Relaxed surfaces of Br13Cs12 (C2/m)

Miller indices refer to the conventional cell with roughly a = 12.0 Å, b = 8.6 Å, c = 40.1 Å, beta = 91.6°. A slab's termination, or an adsorbate's site, needn't be the most stable one. Unless it was free, the lattice is the bulk crystal's, which may come from another functional.

A (22-1) slab (78 Br and 72 Cs atoms), relaxed in r2SCAN+rVV10 with the first 58 atoms held:
150
Lattice="7.349 0 0 0.5822 80.6051 0 0 0 26.8606" pbc="T T F"
Br 3.189 37.048 11.724
Cs 6.807 37.169 11.655
Br 7.076 77.402 11.663
Cs 3.406 77.473 11.681
Br 0.694 9.933 11.849
Cs 4.368 9.92 11.849
Cs 0.984 50.223 11.849
Br 4.658 50.239 11.847
Br 3.118 31.108 12.093
Cs 6.793 31.121 12.093
Cs 3.41 71.423 12.093
Br 7.085 71.407 12.095
Br 0.623 3.993 12.218
Cs 4.354 3.872 12.287
Cs 0.989 44.173 12.261
Br 4.668 44.244 12.279
Br 3.118 25.094 12.52
Cs 6.793 25.096 12.52
Cs 3.409 65.399 12.52
Br 7.084 65.397 12.52
Br 3.118 19.077 12.946
Cs 6.792 19.078 12.946
Cs 3.409 59.38 12.946
Br 7.084 59.379 12.946
Br 1.777 1.472 13.228
Br 3.119 13.057 13.373
Cs 6.793 13.062 13.37
Cs 3.407 53.365 13.373
Br 7.082 53.358 13.371
Cs 1.847 34.235 13.647
Br 5.519 34.265 13.599
Cs 5.854 74.533 13.589
Br 2.183 74.578 13.632
Br 3.093 7.011 13.783
Cs 6.771 7.056 13.826
Br 7.106 47.325 13.816
Cs 3.43 47.355 13.769
Cs 1.869 28.225 14.042
Br 5.544 28.231 14.044
Br 2.158 68.533 14.042
Cs 5.832 68.528 14.045
Br 3.499 80.118 14.187
Cs 1.868 22.209 14.47
Br 5.542 22.21 14.469
Br 2.159 62.513 14.47
Cs 5.833 62.511 14.469
Cs 1.867 16.19 14.896
Br 5.542 16.193 14.895
Br 2.158 56.495 14.895
Cs 5.833 56.493 14.896
Br 0.609 37.345 15.137
Cs 0.923 77.717 15.129
Cs 4.288 37.416 15.154
Br 4.654 77.597 15.197
Cs 1.867 10.166 15.323
Br 5.54 10.183 15.32
Br 2.159 50.482 15.322
Cs 5.833 50.469 15.322
Br 2.855 9.723 8.346
Br 5.658 36.897 8.268
Cs 1.994 36.956 8.257
Cs 6.504 9.721 8.396
Cs 3.08 49.998 8.375
Br 6.783 50.002 8.361
Br 5.372 30.849 8.618
Br 1.823 71.215 8.602
Cs 5.472 71.24 8.625
Cs 1.673 30.888 8.668
Br 7.194 44.088 8.664
Cs 6.894 3.628 8.836
Br 3.219 3.645 8.865
Cs 3.596 43.831 8.946
Br 5.342 24.845 9.05
Cs 1.646 24.855 9.084
Br 1.957 65.155 9.053
Cs 5.61 65.166 9.087
Cs 1.651 18.829 9.512
Br 5.346 18.823 9.477
Br 1.962 59.124 9.479
Cs 5.616 59.131 9.513
Br 0.88 41.597 9.716
Cs 1.913 12.778 9.943
Br 5.583 12.794 9.906
Br 2.194 53.084 9.902
Cs 5.871 53.077 9.932
Br 0.915 34.033 10.12
Cs 4.621 33.995 10.074
Cs 0.885 74.303 10.184
Br 4.547 74.313 10.155
Cs 2.196 6.813 10.26
Br 5.846 6.767 10.272
Br 2.399 47.049 10.254
Cs 6.083 47.137 10.341
Br 0.82 27.982 10.545
Cs 1.113 68.301 10.539
Br 4.765 68.303 10.528
Cs 4.519 27.978 10.557
Br 2.005 39.618 10.704
Br 0.816 21.96 10.968
Cs 4.515 21.96 10.981
Cs 1.131 62.265 10.979
Br 4.781 62.263 10.967
Br 0.851 15.942 11.396
Cs 4.551 15.942 11.405
Cs 1.167 56.241 11.402
Br 4.815 56.241 11.395
Br 0.429 31.362 15.602
Cs 4.075 31.375 15.585
Cs 0.772 71.683 15.583
Br 4.472 71.661 15.606
Br 5.337 4.189 15.739
Br 1.88 44.481 15.726
Cs 1.629 4.141 15.767
Cs 5.57 44.404 15.759
Br 0.494 25.341 16.024
Cs 4.144 25.344 16.008
Cs 0.761 65.647 16.008
Br 4.461 65.642 16.024
Cs 4.165 19.31 16.445
Cs 0.781 59.614 16.445
Br 0.512 19.307 16.462
Br 4.477 59.608 16.462
Br 0.699 13.312 16.835
Cs 4.369 13.344 16.804
Br 3.17 41.962 16.836
Cs 0.987 53.647 16.802
Br 4.665 53.613 16.835
Cs 6.698 34.505 17.01
Br 3.026 34.56 17.098
Cs 3.684 74.771 17.092
Br 7.343 74.86 17.077
Cs 4.645 7.267 17.244
Br 4.892 47.56 17.231
Br 0.956 7.281 17.27
Cs 1.247 47.595 17.256
Br 3.306 28.487 17.508
Cs 6.999 28.469 17.478
Cs 3.628 68.768 17.478
Br 7.285 68.786 17.511
Br 4.394 40.015 17.719
Cs 7.016 22.444 17.904
Br 3.322 22.452 17.939
Cs 3.632 62.746 17.904
Br 7.286 62.753 17.938
Br 3.454 16.4 18.398
Cs 7.155 16.385 18.372
Cs 3.772 56.687 18.374
Br 7.42 56.701 18.396
Cs 1.794 37.69 18.486
Br 5.544 37.511 18.717

A (221) slab (78 Br and 72 Cs atoms), relaxed in r2SCAN+rVV10 with the first 58 atoms held:
150
Lattice="7.349 0 0 3.2368 80.8239 0 0 0 26.5799" pbc="T T F"
Br 3.197 27.268 11.462
Cs 6.871 27.262 11.458
Br 4.812 67.68 11.46
Cs 8.487 67.674 11.462
Cs 1.943 12.086 11.657
Br 5.617 12.08 11.654
Cs 3.563 52.498 11.654
Br 7.238 52.492 11.656
Cs 8.509 73.669 12.045
Br 3.172 33.289 12.06
Cs 6.849 33.251 12.102
Br 4.838 73.705 12.095
Cs 1.944 18.085 12.27
Br 5.619 18.084 12.27
Cs 3.563 58.497 12.27
Br 7.237 58.496 12.27
Br 0.623 2.995 12.424
Cs 5.99 43.279 12.445
Cs 4.354 2.865 12.471
Br 2.32 43.346 12.475
Cs 1.945 24.088 12.885
Br 5.619 24.086 12.885
Cs 3.563 64.5 12.885
Br 7.238 64.497 12.885
Br 1.777 0.338 12.986
Br 0.694 8.91 13.081
Cs 4.368 8.898 13.079
Br 2.311 49.326 13.08
Cs 5.986 49.31 13.08
Cs 1.945 30.096 13.5
Br 5.62 30.079 13.499
Cs 3.563 70.507 13.501
Br 7.237 70.495 13.498
Br 6.154 79.067 13.594
Br 0.693 14.908 13.695
Cs 4.368 14.906 13.695
Br 2.312 55.32 13.695
Cs 5.986 55.318 13.695
Cs 1.941 36.126 14.134
Br 5.611 36.059 14.105
Cs 3.578 76.541 14.109
Br 7.308 76.41 14.156
Cs 4.369 20.908 14.309
Br 8.043 20.909 14.31
Cs 5.987 61.32 14.31
Br 9.661 61.321 14.31
Br 3.093 5.7 14.485
Cs 6.771 5.737 14.535
Br 4.759 46.117 14.52
Cs 8.431 46.154 14.478
Cs 4.368 26.907 14.926
Br 8.042 26.913 14.924
Cs 5.989 67.32 14.922
Br 9.663 67.325 14.926
Br 3.119 11.726 15.12
Cs 6.793 11.731 15.118
Br 4.734 52.137 15.118
Cs 8.409 52.143 15.121
Cs 4.055 12.406 8.196
Br 7.755 12.41 8.17
Cs 5.661 52.806 8.196
Br 9.362 52.817 8.17
Cs 1.614 33.57 8.582
Br 5.322 33.627 8.628
Cs 3.224 74.037 8.611
Br 6.915 74.038 8.595
Cs 4.144 18.433 8.846
Br 7.839 18.437 8.811
Cs 5.762 58.844 8.846
Br 9.458 58.848 8.812
Br 4.851 43.8 8.93
Cs 6.903 3.209 9.032
Br 3.23 3.22 9.061
Cs 8.597 43.546 9.113
Br 7.777 24.463 9.42
Br 9.394 64.875 9.421
Cs 4.079 24.46 9.455
Br 5.977 41.125 9.485
Cs 5.695 64.874 9.453
Br 3.182 9.282 9.615
Br 4.775 49.686 9.629
Cs 6.855 9.295 9.663
Cs 8.45 49.698 9.65
Br 8.044 30.453 10.045
Br 7.158 39.029 10.012
Br 9.673 70.871 10.041
Cs 4.372 30.492 10.084
Cs 5.992 70.914 10.082
Br 3.304 15.254 10.194
Cs 7.001 15.252 10.208
Br 4.922 55.662 10.191
Cs 8.618 55.661 10.206
Br 8.397 36.381 10.647
Cs 4.7 36.476 10.649
Br 9.937 76.819 10.643
Cs 6.293 76.883 10.629
Br 3.308 21.273 10.812
Cs 7.006 21.271 10.828
Br 4.927 61.684 10.813
Cs 8.624 61.683 10.827
Br 5.896 6.045 10.988
Cs 2.252 6.093 10.976
Br 7.451 46.46 10.982
Cs 3.794 46.514 11.058
Cs 4.137 32.891 15.522
Br 7.829 32.945 15.598
Cs 5.679 73.312 15.603
Br 9.384 73.36 15.592
Br 3.005 17.721 15.767
Cs 6.656 17.722 15.753
Br 4.623 58.133 15.767
Cs 8.274 58.134 15.752
Br 5.343 2.586 15.937
Cs 3.231 42.929 15.931
Br 6.883 43.024 15.933
Cs 1.638 2.522 15.951
Br 3.009 23.743 16.389
Cs 6.662 23.744 16.374
Br 4.627 64.152 16.386
Cs 8.279 64.154 16.372
Cs 1.939 8.492 16.498
Br 5.607 8.534 16.539
Cs 3.559 48.913 16.496
Br 7.237 48.952 16.535
Br 8.122 40.376 16.568
Cs 6.83 29.707 16.93
Cs 8.426 70.11 16.917
Br 3.156 29.72 16.951
Br 4.749 70.123 16.965
Cs 2.237 14.532 17.127
Br 1.954 38.28 17.095
Cs 3.853 54.945 17.125
Br 5.887 14.531 17.159
Br 7.503 54.942 17.16
Cs 6.683 35.859 17.467
Br 4.701 76.185 17.519
Cs 8.377 76.196 17.548
Br 3.08 35.605 17.65
Cs 2.169 20.562 17.734
Cs 3.787 60.972 17.734
Br 5.822 20.558 17.768
Br 7.441 60.969 17.768
Br 1.016 5.367 17.985
Cs 4.707 5.368 17.969
Br 2.609 45.778 17.951
Cs 6.317 45.835 17.998
Cs 2.27 26.599 18.384
Br 5.919 26.588 18.41
Cs 3.876 66.999 18.384
Br 7.525 66.995 18.41

A (22-1) slab (78 Br and 72 Cs atoms), relaxed in r2SCAN+rVV10 with the first 58 atoms held:
150
Lattice="7.349 0 0 0.5822 80.6051 0 0 0 26.5564" pbc="T T F"
Br 0.694 9.933 11.419
Cs 4.368 9.92 11.419
Cs 0.984 50.223 11.42
Br 4.658 50.239 11.418
Br 3.118 31.108 11.664
Cs 6.793 31.121 11.664
Cs 3.41 71.423 11.663
Br 7.085 71.407 11.666
Br 0.623 3.993 11.789
Cs 0.989 44.173 11.832
Br 4.668 44.244 11.849
Cs 4.354 3.872 11.857
Br 3.118 25.094 12.091
Cs 6.793 25.096 12.09
Cs 3.409 65.399 12.09
Br 7.084 65.397 12.09
Br 3.118 19.077 12.516
Cs 6.792 19.078 12.516
Cs 3.409 59.38 12.516
Br 7.084 59.379 12.516
Br 1.777 1.472 12.798
Br 3.119 13.057 12.944
Cs 6.793 13.062 12.94
Cs 3.407 53.365 12.944
Br 7.082 53.358 12.942
Cs 1.847 34.235 13.217
Br 5.519 34.265 13.169
Cs 5.854 74.533 13.159
Br 2.183 74.578 13.203
Cs 3.43 47.355 13.339
Br 3.093 7.011 13.354
Cs 6.771 7.056 13.397
Br 7.106 47.325 13.387
Cs 1.869 28.225 13.612
Br 5.544 28.231 13.615
Br 2.158 68.533 13.613
Cs 5.832 68.528 13.616
Br 3.499 80.118 13.758
Cs 1.868 22.209 14.04
Br 5.542 22.21 14.04
Br 2.159 62.513 14.04
Cs 5.833 62.511 14.04
Cs 1.867 16.19 14.466
Br 5.542 16.193 14.466
Br 2.158 56.495 14.466
Cs 5.833 56.493 14.466
Br 0.609 37.345 14.707
Cs 4.288 37.416 14.725
Cs 0.923 77.717 14.699
Br 4.654 77.597 14.768
Cs 1.867 10.166 14.893
Br 5.54 10.183 14.891
Br 2.159 50.482 14.893
Cs 5.833 50.469 14.892
Br 0.619 31.35 15.139
Cs 4.292 31.367 15.137
Cs 0.909 71.669 15.137
Br 4.582 71.657 15.137
Cs 1.564 30.931 8.209
Br 5.268 30.9 8.177
Br 1.872 71.216 8.178
Cs 5.523 71.232 8.207
Br 7.052 44.065 8.302
Br 3.059 3.739 8.411
Cs 6.728 3.734 8.387
Cs 3.446 43.916 8.484
Cs 1.643 24.862 8.649
Br 5.339 24.854 8.618
Br 1.956 65.158 8.617
Cs 5.61 65.165 8.65
Br 5.337 18.826 9.042
Br 1.954 59.131 9.042
Cs 1.642 18.833 9.074
Cs 5.608 59.136 9.073
Br 0.926 41.531 9.299
Cs 1.567 12.794 9.495
Br 5.263 12.78 9.461
Br 1.886 53.086 9.469
Cs 5.537 53.102 9.49
Br 0.69 34.029 9.74
Cs 4.368 33.977 9.724
Br 4.626 74.323 9.711
Cs 0.962 74.313 9.757
Cs 1.998 6.807 9.911
Br 5.663 6.769 9.919
Br 2.222 47.05 9.907
Cs 5.9 47.082 9.969
Br 0.804 28.001 10.097
Cs 4.501 27.992 10.112
Cs 1.118 68.3 10.108
Br 4.769 68.301 10.097
Br 2.196 39.6 10.161
Br 0.814 21.964 10.531
Cs 4.513 21.962 10.546
Cs 1.13 62.266 10.546
Br 4.78 62.266 10.531
Br 0.802 15.937 10.952
Cs 4.501 15.933 10.971
Cs 1.118 56.239 10.971
Br 4.768 56.24 10.954
Br 3.493 37.15 11.222
Cs 7.146 37.194 11.229
Br 7.395 77.438 11.243
Cs 3.763 77.496 11.207
Cs 1.513 4.093 15.35
Br 5.231 4.152 15.313
Br 1.784 44.439 15.335
Cs 5.48 44.395 15.327
Br 0.508 25.349 15.602
Cs 4.159 25.351 15.585
Cs 0.776 65.657 15.586
Br 4.475 65.653 15.604
Br 0.497 19.324 16.025
Cs 4.146 19.323 16.01
Cs 0.763 59.628 16.01
Br 4.463 59.625 16.026
Cs 4.158 13.289 16.448
Br 3.08 41.99 16.395
Cs 0.776 53.597 16.444
Br 0.508 13.289 16.46
Br 4.473 53.589 16.46
Br 3.055 34.539 16.65
Cs 6.726 34.507 16.587
Cs 3.278 74.782 16.646
Br 6.962 74.821 16.638
Br 0.651 7.267 16.845
Cs 4.314 7.276 16.799
Cs 0.909 47.612 16.833
Br 4.587 47.56 16.816
Br 3.391 28.504 17.087
Cs 7.088 28.488 17.066
Cs 3.71 68.795 17.062
Br 7.363 68.81 17.095
Br 4.35 40.059 17.258
Br 3.322 22.459 17.514
Cs 7.018 22.453 17.483
Cs 3.635 62.757 17.483
Br 7.289 62.763 17.514
Br 3.32 16.432 17.939
Cs 7.016 16.425 17.906
Cs 3.634 56.727 17.908
Br 7.286 56.735 17.938
Cs 1.83 37.674 18.072
Br 2.217 77.85 18.145
Cs 5.898 77.856 18.169
Cs 7.102 10.358 18.349
Br 5.574 37.525 18.254
Cs 3.713 50.659 18.348
Br 3.404 10.374 18.379
Br 7.357 50.69 18.379

A (22-3) slab (104 Br and 96 Cs atoms), relaxed in r2SCAN+rVV10 with the first 71 atoms held:
200
Lattice="7.349 0 0 -2.0724 82.7639 0 0 0 29.6086" pbc="T T F"
Cs 1.867 17.326 12.552
Br 5.542 17.328 12.551
Cs 1.806 39.114 12.601
Cs 0.831 58.708 12.552
Br 4.505 58.71 12.551
Br 4.421 80.429 12.621
Cs 0.751 80.502 12.626
Br 5.536 39.007 12.689
Br 3.093 8.091 12.996
Cs 6.771 8.142 13.031
Br 2.105 49.489 13.027
Cs 5.777 49.51 12.975
Cs -0.634 29.873 13.076
Br 3.04 29.878 13.072
Cs -1.668 71.254 13.073
Br 2.007 71.261 13.074
Br 1.777 2.536 13.378
Br 0.617 20.67 13.528
Cs 4.292 20.671 13.527
Br -0.419 62.052 13.528
Cs 3.255 62.053 13.528
Cs 1.867 11.459 13.984
Br 5.54 11.475 13.979
Cs 1.791 33.226 14.048
Cs 0.831 52.841 13.983
Br 4.506 52.854 13.981
Cs 0.755 74.607 14.048
Br 5.465 33.213 14.05
Br 4.431 74.591 14.053
Br 3.041 24.015 14.504
Cs 6.716 24.013 14.504
Br 2.005 65.396 14.504
Cs 5.679 65.395 14.504
Br 2.917 0.766 14.653
Br 0.615 14.806 14.958
Cs 4.29 14.812 14.959
Br 0.517 36.578 15.005
Br -0.418 56.189 14.96
Cs 3.256 56.193 14.955
Cs 3.2 77.924 15.001
Br -0.471 77.976 15.036
Cs 4.194 36.556 15.057
Br 4.435 47.06 15.342
Cs 1.871 5.564 15.405
Br 5.55 5.637 15.411
Cs 0.816 46.952 15.43
Cs 1.791 27.358 15.48
Br 5.466 27.356 15.481
Cs 0.755 68.74 15.48
Br 4.429 68.738 15.48
Br 3.041 18.154 15.934
Cs 6.715 18.152 15.934
Br 2.005 59.536 15.934
Cs 5.679 59.534 15.934
Cs -0.714 39.946 16.009
Br 2.956 39.873 16.003
Cs -1.732 81.322 15.984
Br 1.999 81.214 16.072
Br 0.64 8.933 16.41
Cs 4.312 8.954 16.357
Br -0.444 50.298 16.378
Cs 3.234 50.35 16.414
Br 0.542 30.704 16.457
Cs 4.217 30.698 16.455
Br -0.497 72.085 16.455
Cs 3.178 72.081 16.459
Br 5.589 44.744 16.761
Cs 1.79 21.497 16.91
Br 5.465 21.496 16.91
Cs 0.754 62.879 16.91
Br 4.429 62.878 16.911
Cs 1.463 13.213 8.203
Br 5.161 13.19 8.182
Cs 0.428 54.595 8.209
Br 4.128 54.556 8.185
Cs 1.592 34.982 8.302
Br 5.278 34.953 8.267
Br 4.256 76.348 8.27
Cs 0.557 76.371 8.317
Br 2.07 45.417 8.491
Cs 6.773 4.012 8.66
Br 3.105 4.05 8.687
Br 2.702 25.725 8.707
Cs 6.351 25.75 8.737
Br 1.666 67.109 8.704
Cs 5.315 67.132 8.74
Cs 5.819 45.266 8.801
Br 0.54 16.504 9.176
Cs 4.215 16.493 9.202
Cs 4.557 38.293 9.248
Br -0.498 57.881 9.175
Cs 3.18 57.87 9.206
Br -0.151 79.679 9.249
Br 0.846 38.25 9.266
Cs 3.545 79.635 9.288
Cs 2.009 7.323 9.614
Br 5.673 7.293 9.65
Br 4.583 48.583 9.639
Cs 1.793 29.027 9.738
Br 5.463 29.037 9.71
Cs 0.911 48.681 9.711
Cs 0.758 70.409 9.742
Br 4.427 70.422 9.705
Br 3.135 43.172 9.932
Br 3.112 19.825 10.164
Cs 6.791 19.826 10.192
Br 2.076 61.204 10.159
Cs 5.754 61.206 10.194
Cs 4.525 10.642 10.564
Br 0.821 10.661 10.572
Br 0.768 32.391 10.636
Cs 4.464 32.415 10.638
Br -0.216 52.01 10.551
Cs 3.487 52.013 10.572
Br -0.271 73.779 10.633
Cs 3.432 73.796 10.641
Cs 2.024 23.189 11.093
Br 5.672 23.177 11.087
Cs 0.988 64.57 11.093
Br 4.636 64.559 11.085
Br 4.296 41.402 11.219
Br 3.027 13.993 11.589
Cs 6.7 14.01 11.581
Cs -0.613 35.725 11.637
Br 1.983 55.363 11.575
Cs 5.661 55.389 11.594
Br 3.062 35.756 11.673
Cs -1.649 77.136 11.675
Br 2.012 77.125 11.651
Br 0.587 4.897 11.942
Cs 4.317 4.747 12.04
Br -0.322 46.171 12.021
Br 0.539 26.532 12.108
Cs 4.214 26.549 12.114
Cs 3.329 46.118 12.051
Br -0.497 67.914 12.105
Cs 3.178 67.93 12.117
Cs 6.779 12.29 17.341
Br 3.106 12.271 17.368
Cs -0.638 34.038 17.406
Br 3.044 34.034 17.432
Br 2.077 53.661 17.354
Cs 5.759 53.651 17.356
Cs -1.673 75.436 17.417
Br 1.999 75.421 17.422
Br 0.646 24.826 17.882
Cs 4.319 24.831 17.873
Br -0.391 66.208 17.88
Cs 3.283 66.212 17.875
Br -0.638 42.948 18.052
Br 5.324 15.627 18.38
Cs 1.628 15.654 18.366
Cs 1.573 37.359 18.397
Cs 0.593 57.022 18.375
Br 4.292 57.014 18.373
Br 4.143 78.844 18.431
Br 5.261 37.451 18.467
Cs 0.445 78.822 18.506
Cs 6.353 6.345 18.802
Br 2.617 6.437 18.809
Br 1.717 47.813 18.77
Cs 5.351 47.774 18.818
Br 2.875 28.179 18.899
Cs 6.525 28.189 18.891
Br 1.835 69.559 18.897
Cs 5.485 69.574 18.894
Cs 4.031 40.837 19.214
Br -0.635 82.176 19.229
Br 0.544 18.987 19.301
Cs 4.219 19.014 19.271
Br -0.491 60.37 19.3
Cs 3.182 60.39 19.269
Cs 3.028 82.302 19.371
Br 0.426 40.654 19.51
Br 5.476 9.714 19.736
Cs 0.81 51.135 19.733
Cs 1.789 9.842 19.775
Br 5.481 31.547 19.822
Cs 1.804 31.56 19.795
Br 4.494 51.135 19.768
Cs 0.759 72.945 19.789
Br 4.435 72.93 19.818
Br 3.766 4.374 20.182
Cs -0.551 22.342 20.26
Br 3.123 22.317 20.286
Cs -1.588 63.721 20.259
Br 2.087 63.699 20.286
Br 0.903 13.106 20.748
Cs 4.619 13.062 20.719
Cs 3.597 54.443 20.717
Br -0.101 54.459 20.743
Br 0.892 34.849 20.818
Cs 4.598 34.853 20.797
Br -0.187 76.219 20.826
Cs 3.515 76.244 20.769
Cs 2.212 25.621 21.257
Br 5.86 25.634 21.281
Cs 1.174 67.003 21.255
Br 4.823 67.014 21.281
Br 5.017 2.663 21.392

A (21-1) slab (130 Br and 120 Cs atoms), relaxed in r2SCAN+rVV10 with the first 120 atoms held:
250
Lattice="20.8946 0 0 -7.6577 40.401 0 0 0 30.705" pbc="T T F"
Br 2.361 3.116 12.483
Cs 5.82 15.211 12.467
Cs 16.267 15.211 12.467
Br 12.753 3.163 12.568
Br 4.062 30.333 12.741
Br 14.508 30.336 12.743
Br 7.562 6.055 12.809
Br 18.042 6.068 12.763
Cs 0.596 18.214 12.766
Cs 11.043 18.214 12.766
Br -1.146 33.375 13.021
Br 2.354 9.097 13.089
Br 12.803 9.093 13.087
Cs 5.82 21.215 13.065
Cs 16.267 21.215 13.065
Br 9.268 33.362 13.068
Br -6.337 36.266 13.262
Br 4.055 36.313 13.347
Br 7.58 12.086 13.385
Br 18.025 12.085 13.388
Cs 0.597 24.218 13.364
Cs 11.044 24.218 13.364
Br 6.636 0.463 13.589
Cs 9.321 2.925 13.7
Cs 19.795 2.923 13.718
Br 2.355 15.092 13.685
Br 12.802 15.092 13.686
Cs -4.629 27.216 13.661
Cs 5.822 27.216 13.664
Cs 4.085 5.979 13.987
Cs 14.591 5.975 14.028
Br -2.868 18.092 13.984
Br 7.579 18.092 13.984
Cs 0.597 30.228 13.963
Cs 11.044 30.228 13.962
Cs 5.791 33.212 14.24
Cs -1.11 8.958 14.305
Cs 9.338 8.958 14.305
Br 2.356 21.095 14.283
Br 12.803 21.095 14.283
Cs -4.598 33.207 14.28
Cs 0.587 36.263 14.55
Cs 4.116 11.97 14.607
Cs 14.56 11.97 14.604
Br -2.868 24.095 14.582
Br 7.579 24.094 14.582
Cs 11.061 36.261 14.568
Br -7.149 38.723 14.679
Br 16.327 2.873 14.921
Cs -1.109 14.968 14.904
Cs 9.338 14.968 14.904
Br 2.357 27.101 14.88
Br 12.802 27.1 14.883
Br 5.824 2.921 15.006
Br 0.633 5.812 15.247
Br 11.114 5.825 15.2
Cs 4.115 17.971 15.203
Cs 14.562 17.971 15.203
Br -2.867 30.09 15.178
Br 7.579 30.093 15.181
Br 5.874 8.85 15.524
Br 16.32 8.854 15.527
Cs -1.109 20.972 15.502
Cs 9.339 20.972 15.502
Br 2.339 33.119 15.505
Br 12.82 33.132 15.458
Br 7.629 36.023 15.699
Br 0.651 11.843 15.822
Br 11.096 11.842 15.825
Cs 4.115 23.975 15.801
Cs 14.562 23.975 15.801
Br -2.874 36.07 15.784
Br 20.602 0.22 16.026
Cs 2.393 2.682 16.137
Br 5.874 14.849 16.123
Br 16.321 14.849 16.123
Cs -1.107 26.973 16.101
Cs 9.337 26.973 16.098
Cs 12.866 2.68 16.155
Cs 18.051 5.736 16.425
Br 0.65 17.849 16.422
Br 11.098 17.849 16.422
Cs 4.115 29.985 16.4
Cs 14.563 29.985 16.4
Cs 7.662 5.732 16.465
Cs 2.409 8.716 16.743
Cs 12.856 8.716 16.742
Br 5.874 20.852 16.721
Br 16.321 20.852 16.721
Cs -1.138 32.969 16.677
Cs 9.368 32.965 16.718
Cs 7.631 11.727 17.041
Cs 18.082 11.727 17.044
Br 0.651 23.851 17.019
Br 11.098 23.852 17.02
Cs -6.342 36.02 16.987
Cs 4.132 36.018 17.005
Br 6.817 38.481 17.116
Cs 2.409 14.725 17.341
Cs 12.857 14.725 17.341
Br -4.572 26.858 17.317
Br 5.873 26.857 17.32
Br 9.398 2.63 17.358
Br 19.79 2.678 17.443
Br 4.185 5.582 17.637
Cs -2.814 17.728 17.64
Cs 7.633 17.728 17.641
Br 11.099 29.847 17.616
Br 0.65 29.851 17.618
Br 14.599 5.569 17.684
Cs 2.41 20.729 17.939
Cs 12.857 20.729 17.939
Br -4.589 32.876 17.942
Br 5.891 32.889 17.896
Br -1.055 8.607 17.962
Br 9.391 8.611 17.964
Br 0.7 35.78 18.137
Cs -2.814 23.732 18.238
Cs 7.633 23.732 18.238
Br 11.092 35.827 18.222
Cs 9.292 21.761 8.255
Cs 4.112 24.775 8.58
Cs -1.139 27.757 8.871
Br 10.9 18.797 9.014
Br 6.178 38.249 9.119
Cs 12.529 3.369 9.154
Br 5.908 21.829 9.214
Cs 14.458 30.69 9.243
Cs 7.57 6.473 9.274
Br 0.708 24.812 9.488
Cs 2.328 9.463 9.617
Br 11.014 24.421 9.632
Cs 9.139 33.856 9.59
Br 5.845 35.749 9.68
Br -4.522 27.756 9.837
Cs 18.006 12.493 9.869
Br 5.771 27.46 9.93
Br 9.17 3.41 10.001
Cs 12.618 15.744 10.02
Br 11.052 30.84 10.129
Br 19.489 3.121 10.211
Br 14.327 6.118 10.182
Br 4.214 6.52 10.179
Br 0.501 30.435 10.216
Cs 7.545 18.459 10.364
Br 5.591 33.286 10.369
Br -1.075 9.55 10.487
Br -4.779 33.415 10.505
Br 9.224 9.187 10.562
Br 14.557 12.579 10.704
Cs 12.768 21.418 10.683
Cs 2.35 21.466 10.657
Br 0.368 36.46 10.772
Cs 3.071 38.505 10.84
Br 4.025 12.217 10.878
Cs -2.82 24.478 10.962
Cs 7.675 24.61 11.014
Br 10.557 36.557 11.033
Cs 12.714 27.276 11.103
Br -1.241 15.22 11.206
Br 9.309 15.4 11.243
Cs 5.543 3.214 11.304
Cs 16.342 3.403 11.35
Cs 0.433 5.876 11.283
Cs 2.42 27.595 11.303
Cs 7.58 30.191 11.425
Br 4.119 18.443 11.521
Br 14.478 18.36 11.529
Cs 16.173 8.993 11.645
Cs -2.829 30.616 11.603
Cs 2.12 33.318 11.614
Cs 11.109 6.39 11.67
Br 9.266 21.343 11.828
Br -1.087 21.444 11.786
Cs 5.905 9.384 11.936
Cs 12.759 33.659 11.864
Cs 10.956 12.086 11.955
Cs -3.086 36.229 11.958
Br 4.068 24.32 12.1
Br 14.62 24.28 12.054
Cs 0.703 12.381 12.218
Br -0.343 38.886 12.228
Br -1.151 27.319 12.41
Br 9.37 27.347 12.506
Cs 7.504 37.326 12.468
Cs 5.949 1.618 18.237
Br 4.083 11.596 18.199
Br 14.604 11.625 18.295
Br 13.796 0.057 18.477
Cs 12.75 26.562 18.487
Br 9.385 14.623 18.605
Cs 16.539 2.714 18.747
Br -1.167 14.664 18.651
Cs 0.694 5.285 18.841
Cs 2.497 26.858 18.75
Cs 7.548 29.559 18.769
Br 14.54 17.499 18.919
Br 4.187 17.6 18.877
Cs 2.344 32.554 19.035
Cs 11.333 5.625 19.091
Cs 16.282 8.328 19.102
Cs -2.72 29.95 19.06
Br 9.334 20.501 19.184
Br -1.025 20.583 19.176
Cs 5.874 8.752 19.28
Cs 11.033 11.349 19.402
Cs 13.02 33.067 19.422
Cs -2.889 35.541 19.355
Cs 7.91 35.729 19.401
Br 4.144 23.543 19.462
Br 14.694 23.724 19.499
Cs 0.739 11.668 19.602
Br 2.896 2.386 19.672
Cs 5.778 14.333 19.691
Cs 16.273 14.465 19.743
Br 9.428 26.726 19.827
Cs 10.382 0.438 19.865
Br 13.085 2.483 19.933
Cs 0.685 17.525 20.022
Cs 11.103 17.477 20.048
Br -1.103 26.364 20.001
Br 4.229 29.756 20.143
Br 18.232 5.528 20.2
Br 14.528 29.394 20.218
Br 7.862 5.657 20.336
Cs 5.909 20.485 20.341
Br 12.952 8.508 20.489
Br 9.239 32.423 20.526
Br -0.874 32.825 20.523
Br -6.036 35.822 20.494
Br 2.401 8.103 20.576
Cs 0.835 23.199 20.685
Br 4.283 35.533 20.704
Br 7.682 11.483 20.775
Cs -4.553 26.451 20.836
Br 17.975 11.188 20.868
Br 7.608 3.195 21.025
Cs 4.314 5.087 21.115
Br 2.439 14.522 21.073
Cs 11.125 29.48 21.088
Br 12.745 14.132 21.217
Cs 5.884 32.471 21.431
Cs -1.004 8.253 21.462
Br 7.545 17.115 21.491
Br 7.275 0.694 21.586
Cs 0.924 35.575 21.551
Br 2.553 20.147 21.691
Cs 14.593 11.186 21.834
Cs 9.342 14.168 22.125
Cs 4.161 17.182 22.45
